Relaxed surfaces of InVI3 (Cmcm)

Miller indices refer to the conventional cell with roughly a = 4.2 Å, b = 14.5 Å, c = 10.9 Å. A slab's termination, or an adsorbate's site, needn't be the most stable one. Unless it was free, the lattice is the bulk crystal's, which may come from another functional.

A (010) slab (12 I, 4 In and 4 V atoms, net moment 12 μB), relaxed in r2SCAN+rVV10:
20
Lattice="4.2051 0 0 0 10.9612 0 0 0 28.6136" pbc="T T F"
In 0 8.221 7.575
I 0 0.474 8.789
I 0 5.007 8.789
I 2.103 8.221 9.941
V 2.103 0.04 10.671
V 2.103 5.441 10.671
I 2.103 2.74 11.533
I 0 5.937 12.563
I 0 10.505 12.563
In 0 2.74 14.093
In 2.103 8.221 14.521
I 2.103 0.456 16.05
I 2.103 5.025 16.05
I 0 8.221 17.081
V 0 5.52 17.943
V 0 10.921 17.943
I 0 2.74 18.673
I 2.103 5.954 19.824
I 2.103 10.487 19.824
In 2.103 2.74 21.039

A (041) slab (18 I, 6 In and 6 V atoms, net moment 18 μB), relaxed in r2SCAN+rVV10 with the first 14 atoms held:
30
Lattice="4.2051 0 0 2.1026 23.0895 0 0 0 27.1686" pbc="T T F"
I 2.103 14.821 11.155
V 4.205 20.161 11.371
I 4.205 2.411 11.587
In 4.205 5.945 12.021
I 4.205 17.821 13.025
I 2.103 21.206 13.007
V 4.205 14.957 13.091
I 2.103 8.709 13.176
I 4.205 12.093 13.158
In 2.103 0.88 14.161
I 2.103 4.414 14.596
V 4.205 9.754 14.812
I 2.103 15.094 15.028
In 2.103 18.627 15.462
In 2.103 21.96 7.551
I 4.205 2.248 7.735
V 2.103 2.442 9.666
I 2.103 5.271 9.65
I 2.103 19.167 9.724
I 4.205 22.595 9.818
In 2.103 11.552 10.857
I 4.205 7.382 16.394
I 2.103 10.782 16.446
V 4.205 4.526 16.548
I 4.205 1.699 16.563
I 4.205 21.353 16.831
V 2.103 22.658 18.317
I 2.103 4.688 18.475
In 2.103 8.089 18.651
I 2.103 0.349 19.986

A (021) slab (12 I, 4 In and 4 V atoms, net moment 12 μB), relaxed in r2SCAN+rVV10 with the first 6 atoms held:
20
Lattice="4.2051 0 0 2.1026 13.1407 0 0 0 26.7671" pbc="T T F"
V 4.205 3.424 12.136
I 4.205 11.354 13.326
I 2.103 4.86 13.441
In 4.205 7.83 13.832
I 4.205 1.599 14.344
V 2.103 11.993 15.159
I 2.103 7.426 7.285
In 2.103 4.196 7.937
I 4.205 10.798 8.187
V 4.205 8.142 9.097
I 4.205 5.361 10.008
In 2.103 11.953 10.34
I 2.103 2.028 10.793
I 2.103 8.7 10.964
I 2.103 9.237 15.901
In 2.103 2.818 16.466
I 4.205 5.948 16.994
I 4.205 12.589 16.998
V 2.103 7.576 18.114
I 4.205 8.751 19.534

A (011) slab (18 I, 6 In and 6 V atoms, net moment 18 μB), relaxed in r2SCAN+rVV10:
30
Lattice="4.2051 0 0 0 18.1734 0 0 0 26.6666" pbc="T T F"
I 0 13.877 7.184
I 2.103 10.419 7.449
I 0 0.73 8.077
In 2.103 15.72 8.764
V 0 11.672 8.923
V 2.103 2.336 9.06
In 2.103 7.502 9.096
I 0 4.223 9.52
I 2.103 12.842 10.501
I 0 9.352 10.698
I 2.103 1.511 11.7
I 0 16.151 11.814
I 2.103 6.497 12.502
In 0 3.538 13.257
V 0 8.257 13.333
V 2.103 17.343 13.333
In 0 12.975 13.409
I 2.103 10.016 14.164
I 0 0.362 14.853
I 2.103 15.003 14.967
I 0 7.161 15.969
I 2.103 3.671 16.166
I 0 12.29 17.147
In 2.103 9.011 17.571
V 2.103 14.177 17.606
V 0 4.841 17.743
In 2.103 0.793 17.902
I 0 15.783 18.589
I 2.103 6.094 19.218
I 0 2.636 19.482

A (001) slab (12 I, 4 In and 4 V atoms, net moment 12 μB), relaxed in r2SCAN+rVV10 with the first 4 atoms held:
20
Lattice="4.2051 0 0 0 14.4956 0 0 0 25.5212" pbc="T T F"
In 0 3.845 12.761
I 2.103 6.412 12.761
In 2.103 11.093 12.761
I 0 13.66 12.761
I 2.103 7.844 7.226
In 0 10.199 7.413
I 2.103 12.784 9.376
I 0 5.343 9.595
V 2.103 7.211 9.982
V 0 0.052 10.166
I 2.103 1.922 10.382
I 0 9.136 10.465
I 2.103 1.888 15.056
I 0 9.17 15.14
V 2.103 7.3 15.355
V 0 14.459 15.539
I 2.103 12.591 15.926
I 0 5.537 16.145
In 2.103 2.952 18.108
I 0 0.596 18.296

A (041) slab (18 I, 6 In and 6 V atoms, net moment 18 μB), relaxed in r2SCAN+rVV10 with the first 15 atoms held:
30
Lattice="4.2051 0 0 2.1026 23.0895 0 0 0 29.6237" pbc="T T F"
I 4.205 17.821 13.025
I 2.103 21.206 13.007
V 4.205 14.957 13.091
I 2.103 8.709 13.176
I 4.205 12.093 13.158
In 2.103 0.88 14.161
I 2.103 4.414 14.596
V 4.205 9.754 14.812
I 2.103 15.094 15.028
In 2.103 18.627 15.462
I 2.103 10.799 16.448
V 4.205 4.55 16.532
I 4.205 7.414 16.465
I 4.205 1.686 16.599
I 4.205 21.391 16.617
In 2.103 21.518 7.834
I 2.103 19.036 9.761
I 4.205 22.607 9.9
In 2.103 11.373 10.935
I 2.103 14.8 11.138
V 4.205 20.147 11.366
I 4.205 16.871 18.16
V 2.103 22.489 18.22
I 2.103 4.7 18.48
In 2.103 8.185 18.67
I 2.103 20.112 19.835
I 2.103 0.418 19.888
V 2.103 17.339 19.978
I 4.205 17.343 21.909
In 4.205 20.992 22.032

A (021) slab (12 I, 4 In and 4 V atoms, net moment 12 μB), relaxed in r2SCAN+rVV10 with the first 11 atoms held:
20
Lattice="4.2051 0 0 2.1026 13.1407 0 0 0 29.8116" pbc="T T F"
V 4.205 3.424 12.136
I 4.205 11.354 13.326
I 2.103 4.86 13.441
In 4.205 7.83 13.832
I 4.205 1.599 14.344
V 2.103 11.993 15.159
I 2.103 9.246 15.973
In 2.103 3.015 16.486
I 4.205 5.984 16.876
I 4.205 12.631 16.992
V 2.103 7.421 18.182
I 2.103 7.46 7.264
In 2.103 3.867 8.094
V 4.205 7.945 9.131
I 4.205 5.304 9.978
I 2.103 2 10.798
I 2.103 8.867 10.762
I 4.205 8.915 19.443
I 2.103 5.431 20.241
In 4.205 7.028 21.947

A (001) slab (6 I, 2 In and 2 V atoms, net moment 6 μB), relaxed in r2SCAN+rVV10 with the first 5 atoms held:
10
Lattice="4.2051 0 0 2.1026 7.2478 0 0 0 23.2594" pbc="T T F"
I 4.205 5.367 9.542
V 0 0 10.02
I 2.103 1.881 10.499
In 4.205 3.845 12.761
I 2.103 6.412 12.761
I 4.205 0.672 7.265
In 2.103 3.078 7.452
I 2.103 2.005 15.136
V 4.205 0.102 15.355
I 4.205 5.607 16.111

A (010) slab (18 I, 6 In and 6 V atoms, net moment 18 μB), relaxed in r2SCAN+rVV10 with the first 12 atoms held:
30
Lattice="4.2051 0 0 0 10.9612 0 0 0 35.8614" pbc="T T F"
In 0 2.74 14.086
In 2.103 8.221 14.528
I 2.103 0.478 16.049
I 2.103 5.002 16.049
I 0 8.221 17.095
V 0 0 17.931
V 0 5.481 17.931
I 0 2.74 18.766
I 2.103 5.959 19.812
I 2.103 10.483 19.812
In 2.103 2.74 21.334
In 0 8.221 21.776
In 0 8.221 7.586
I 0 0.473 8.795
I 0 5.008 8.795
I 2.103 8.221 9.949
V 2.103 0.039 10.675
V 2.103 5.441 10.675
I 2.103 2.74 11.528
I 0 5.936 12.567
I 0 10.505 12.567
I 0 0.456 23.294
I 0 5.025 23.294
I 2.103 8.221 24.333
V 2.103 5.52 25.186
V 2.103 10.922 25.186
I 2.103 2.74 25.912
I 0 5.953 27.067
I 0 10.488 27.067
In 0 2.74 28.276
